Relaxed surfaces of Ta2OsAu (P4/nmm)

Miller indices refer to the conventional cell with roughly a = 3.2 Å, c = 13.4 Å. A slab's termination, or an adsorbate's site, needn't be the most stable one. Unless it was free, the lattice is the bulk crystal's, which may come from another functional.

A (001) slab (2 Au, 2 Os and 4 Ta atoms), relaxed in RPBE:
8
Lattice="3.0622 0 0 0 3.0622 0 0 0 27.7285" pbc="T T F"
Au 2.297 2.297 7.49
Ta 0.766 0.766 9.431
Os 2.297 2.297 11.223
Ta 0.766 0.766 12.879
Ta 2.297 2.297 14.849
Os 0.766 0.766 16.506
Ta 2.297 2.297 18.298
Au 0.766 0.766 20.238

A (001) slab with CO added as an adsorbate (8 Au, 1 C, 1 O, 8 Os and 16 Ta atoms), relaxed in RPBE with the first 16 atoms held:
34
Lattice="6.1245 0 0 0 6.1245 0 0 0 27.7285" pbc="T T F"
Au 2.297 2.297 6.24
Au 5.359 2.297 6.24
Au 2.297 5.359 6.24
Au 5.359 5.359 6.24
Ta 0.766 0.766 8.181
Ta 3.828 0.766 8.181
Ta 0.766 3.828 8.181
Ta 3.828 3.828 8.181
Os 2.297 2.297 9.973
Os 5.359 2.297 9.973
Os 2.297 5.359 9.973
Os 5.359 5.359 9.973
Ta 0.766 0.766 11.629
Ta 3.828 0.766 11.629
Ta 0.766 3.828 11.629
Ta 3.828 3.828 11.629
Ta 2.301 2.301 13.587
Ta 5.354 2.301 13.587
Ta 2.301 5.355 13.587
Ta 5.354 5.355 13.587
Os 0.765 0.766 15.198
Os 3.828 0.766 15.237
Os 0.765 3.828 15.237
Os 3.828 3.828 15.239
Ta 2.267 2.267 17.038
Ta 5.388 2.267 17.038
Ta 2.267 5.389 17.038
Ta 5.388 5.388 17.038
Au 3.827 3.828 18.928
Au 3.827 0.766 18.955
Au 0.765 3.828 18.955
Au 0.765 0.766 19.174
C 0.759 0.747 21.246
O 0.749 0.724 22.397

A (001) slab with CO added as an adsorbate (8 Au, 1 C, 1 O, 8 Os and 16 Ta atoms), relaxed in RPBE with the first 16 atoms held:
34
Lattice="6.1245 0 0 0 6.1245 0 0 0 27.7285" pbc="T T F"
Au 2.297 2.297 6.24
Au 5.359 2.297 6.24
Au 2.297 5.359 6.24
Au 5.359 5.359 6.24
Ta 0.766 0.766 8.181
Ta 3.828 0.766 8.181
Ta 0.766 3.828 8.181
Ta 3.828 3.828 8.181
Os 2.297 2.297 9.973
Os 5.359 2.297 9.973
Os 2.297 5.359 9.973
Os 5.359 5.359 9.973
Ta 0.766 0.766 11.629
Ta 3.828 0.766 11.629
Ta 0.766 3.828 11.629
Ta 3.828 3.828 11.629
Ta 2.298 2.297 13.594
Ta 5.356 2.297 13.594
Ta 2.299 5.359 13.586
Ta 5.355 5.359 13.586
Os 0.764 0.768 15.226
Os 3.826 0.766 15.245
Os 0.764 3.825 15.226
Os 3.826 3.827 15.245
Ta 2.299 5.359 17.019
Ta 5.351 5.359 17.018
Ta 2.251 2.297 17.064
Ta 5.4 2.297 17.064
Au 0.76 0.758 19.044
Au 3.823 0.774 18.959
Au 0.76 3.835 19.044
Au 3.823 3.82 18.959
C 0.747 5.359 20.835
O 0.725 5.359 21.993
